Relaxed surfaces of Te3Ca2La2Li12 (R-3m)

Miller indices refer to the conventional cell with roughly a = 4.6 Å, c = 78.3 Å. A slab's termination, or an adsorbate's site, needn't be the most stable one. Unless it was free, the lattice is the bulk crystal's, which may come from another functional.

A (1 0 -1 10) slab (6 Ca, 6 La, 36 Li and 9 Te atoms), relaxed in r2SCAN with the first 19 atoms held:
57
Lattice="4.579 0 0 0 29.7423 0 0 0 26.987" pbc="T T F"
Li 0 1.784 12.062
Li 0 7.747 12.055
Li 0 13.368 12.217
La 2.29 15.914 12.43
Te 0 18.276 12.734
Li 2.29 3.296 12.787
Li 2.29 9.223 12.798
Ca 2.29 20.489 13.111
Li 0 4.957 13.439
Li 0 10.686 13.548
Te 0 22.693 13.493
Ca 2.29 24.896 13.876
Li 2.29 6.42 14.189
Li 2.29 12.347 14.2
Te 0 27.109 14.253
La 2.29 29.471 14.557
Li 0 2.275 14.77
Li 0 7.896 14.932
Li 0 13.859 14.925
Li 2.29 7.034 7.3
Li 0 9.355 7.703
Li 2.29 11.528 8.305
Li 2.29 4.026 8.829
Li 0 1.443 8.915
Te 2.29 16.738 9.143
Li 0 6.643 9.202
La 0 14.407 9.23
Ca 0 18.879 9.721
Li 2.29 8.689 9.765
Te 2.29 21.111 9.924
Li 0 10.554 10.466
Ca 0 23.264 10.469
Li 0 4.083 10.642
Li 2.29 0.946 10.739
Te 2.29 25.535 10.674
Li 2.29 5.973 11.24
Li 2.29 12.183 11.171
La 0 27.871 11.195
Li 2.29 9.668 15.746
Li 2.29 3.456 15.819
La 0 17.515 15.792
Li 2.29 14.707 16.242
Li 0 11.56 16.344
Te 2.29 19.85 16.313
Li 0 5.09 16.52
Ca 0 22.121 16.518
Te 2.29 24.274 17.063
Li 2.29 6.955 17.223
Ca 0 26.506 17.266
La 0 1.235 17.762
Li 0 9.002 17.787
Te 2.29 28.647 17.845
Li 0 14.203 18.068
Li 2.29 11.616 18.157
Li 2.29 4.117 18.683
Li 0 6.287 19.284
Li 2.29 8.606 19.689

A (10-17) slab (6 Ca, 6 La, 36 Li and 9 Te atoms, net moment 0.1 μB), relaxed in r2SCAN with the first 25 atoms held:
57
Lattice="4.579 0 0 -2.2895 28.2045 0 0 0 29.0114" pbc="T T F"
Te 2.29 0.383 12.569
Li 0 12.327 12.619
Li 2.29 16.513 12.564
Li 2.29 8.015 12.717
La 0 19.012 13.096
La 0 2.687 13.168
Li 2.29 13.685 13.547
Li 0 9.372 13.645
Li 2.29 5.187 13.699
Te 2.29 21.317 13.695
Ca 0 23.465 14.348
Li 0 15.25 14.402
Li 2.29 10.743 14.568
Li 0 6.341 14.698
Te 2.29 25.603 15.005
Li 2.29 16.659 15.312
Li 0 12.258 15.441
Li 2.29 7.75 15.608
Ca 0 27.74 15.662
Te 0 1.684 16.315
Li 0 17.814 16.31
Li 2.29 13.628 16.365
Li 0 9.316 16.463
La 2.29 20.313 16.842
La 2.29 3.988 16.914
Li 2.29 13.406 7.618
Li 2.29 10.384 8.62
Li 0 15.288 8.608
Li 0 12.248 9.551
La 2.29 17.88 9.734
Li 2.29 7.41 9.779
Te 0 20.199 9.938
Li 2.29 13.941 10.473
Li 0 9.235 10.655
Li 2.29 4.438 10.822
Ca 2.29 22.241 10.772
Te 0 24.403 11.236
Li 2.29 10.875 11.52
Li 0 15.432 11.47
Li 0 6.216 11.743
Ca 2.29 26.429 12.05
Li 0 6.607 17.333
Li 0 15.083 17.438
Te 0 22.535 17.515
Li 2.29 10.67 17.591
Ca 2.29 24.748 17.96
Li 2.29 16.982 18.291
Li 0 12.121 18.541
Li 2.29 7.563 18.636
Te 0 26.779 18.772
Ca 0 0.754 19.231
Li 2.29 13.915 19.354
Li 0 9.034 19.608
Te 2.29 2.804 20.064
La 0 5.122 20.152
Li 2.29 10.927 20.538
Li 2.29 7.772 21.547

A (10-14) slab (6 Ca, 6 La, 36 Li and 9 Te atoms), relaxed in r2SCAN with the first 23 atoms held:
57
Lattice="4.579 0 0 0 27.163 0 0 0 29.0191" pbc="T T F"
Te 2.29 1.748 12.509
Li 2.29 15.449 12.485
Li 0 7.855 12.644
Te 0 21.555 12.621
Li 2.29 12.342 13.102
La 0 3.948 13.42
Li 0 16.719 13.581
Ca 2.29 23.593 13.564
Li 2.29 9.287 13.708
Li 0 13.572 14.205
Li 2.29 6.35 14.291
Te 0 25.619 14.51
Li 2.29 17.725 14.729
Li 0 10.503 14.814
Li 2.29 14.788 15.311
Li 0 7.356 15.439
Ca 2.29 0.483 15.455
La 0 20.127 15.599
Li 2.29 11.734 15.917
Te 0 2.52 16.398
Li 0 16.221 16.375
Li 2.29 8.626 16.534
Te 2.29 22.327 16.511
Li 0 14.627 8.289
La 0 18.686 8.424
Te 2.29 20.964 8.726
Li 0 11.251 8.899
Li 2.29 16.155 9.462
Li 0 8.117 9.674
Li 0 5.117 9.93
Ca 0 22.873 9.86
Li 2.29 12.888 9.977
Te 2.29 24.956 10.599
Li 2.29 9.771 10.692
Li 0 16.701 10.937
Li 0 13.869 11.27
Li 2.29 6.526 11.367
La 2.29 19.346 11.692
Ca 0 26.842 11.703
Li 0 10.917 11.882
Li 0 13.158 17.137
La 2.29 4.729 17.327
Ca 0 24.396 17.316
Li 0 10.206 17.749
Li 2.29 17.549 17.652
Li 0 7.374 18.082
Li 2.29 14.303 18.327
Te 2.29 26.282 18.42
Li 2.29 11.186 19.042
Li 0 18.957 19.09
Ca 0 1.203 19.16
Li 0 15.957 19.345
Li 2.29 7.92 19.557
Li 0 12.823 20.12
Te 2.29 3.111 20.293
La 0 5.389 20.595
Li 0 9.448 20.731

A (1 0 -1 25) slab (10 Ca, 10 La, 60 Li and 15 Te atoms, net moment 2.1 μB), relaxed in r2SCAN with the first 51 atoms held:
95
Lattice="4.579 0 0 -2.2895 42.4492 0 0 0 30.2084" pbc="T T F"
Li 2.29 22.098 12.148
Te 0 0 12.179
Li 0 13.598 12.161
Li 2.29 15.275 12.187
Li 2.29 18.699 12.152
Li 0 20.351 12.209
Li 0 23.75 12.206
Li 0 27.174 12.171
Li 2.29 28.851 12.197
Li 2.29 25.393 12.274
Li 0 30.359 12.432
La 0 9.689 12.798
Ca 0 40.288 12.753
Te 2.29 38.12 13.337
Te 2.29 7.417 13.51
La 0 35.848 14.049
Ca 0 5.248 14.093
Li 0 15.177 14.414
Li 2.29 16.685 14.65
Li 2.29 20.144 14.573
Li 0 21.786 14.641
Li 0 25.185 14.637
Te 2.29 3.087 14.668
Li 0 18.363 14.676
Li 2.29 23.438 14.698
Li 2.29 26.837 14.695
Li 2.29 30.261 14.66
Li 0 31.938 14.686
Li 0 28.48 14.763
Li 2.29 33.446 14.921
Ca 0 0.926 15.242
La 2.29 12.776 15.287
Te 0 41.207 15.826
Te 0 10.504 15.999
La 2.29 38.935 16.538
Ca 2.29 8.336 16.582
Li 2.29 18.265 16.903
Li 0 19.773 17.139
Li 0 23.231 17.062
Li 2.29 24.874 17.13
Li 2.29 28.273 17.126
Li 0 33.348 17.149
Te 0 6.174 17.157
Li 2.29 21.45 17.165
Li 0 26.525 17.187
Li 0 29.924 17.184
Li 2.29 35.025 17.175
Li 2.29 31.567 17.252
Li 0 36.533 17.41
Ca 2.29 4.013 17.731
La 0 15.863 17.776
La 0 3.781 8.136
Te 2.29 1.451 8.454
Ca 2.29 41.711 9.212
Te 0 39.526 9.58
La 2.29 6.591 10.387
Ca 2.29 37.421 10.351
Te 0 35.212 10.736
Te 0 4.382 11.166
Li 2.29 11.864 11.284
Ca 2.29 2.171 11.612
La 2.29 33.116 11.755
Li 0 17.002 12.096
Te 0 1.843 18.207
Te 2.29 13.599 18.541
Ca 0 11.38 18.944
La 0 42.086 19.078
Li 0 38.621 19.238
Li 2.29 23.03 19.32
Li 2.29 36.777 19.535
Te 2.29 9.271 19.7
Li 0 24.534 19.683
Li 2.29 26.295 19.727
Li 0 28.087 19.654
Li 2.29 29.823 19.695
Li 0 31.645 19.669
Li 2.29 33.386 19.731
Li 0 21.2 19.791
Li 0 35.049 19.795
Ca 0 7.097 20.083
Li 2.29 39.513 20.499
Te 2.29 4.981 20.859
La 0 2.7 21.234
Li 0 37.332 21.728
Li 2.29 24.075 21.954
Li 0 26.217 21.987
Li 0 29.83 21.982
Li 2.29 31.636 22.021
Li 2.29 41.927 21.981
Li 2.29 28.029 22.074
Li 2.29 35.398 22.1
Li 0 33.464 22.153
Li 0 40.281 22.172
Li 2.29 0.813 23.284
Li 2.29 38.606 23.376
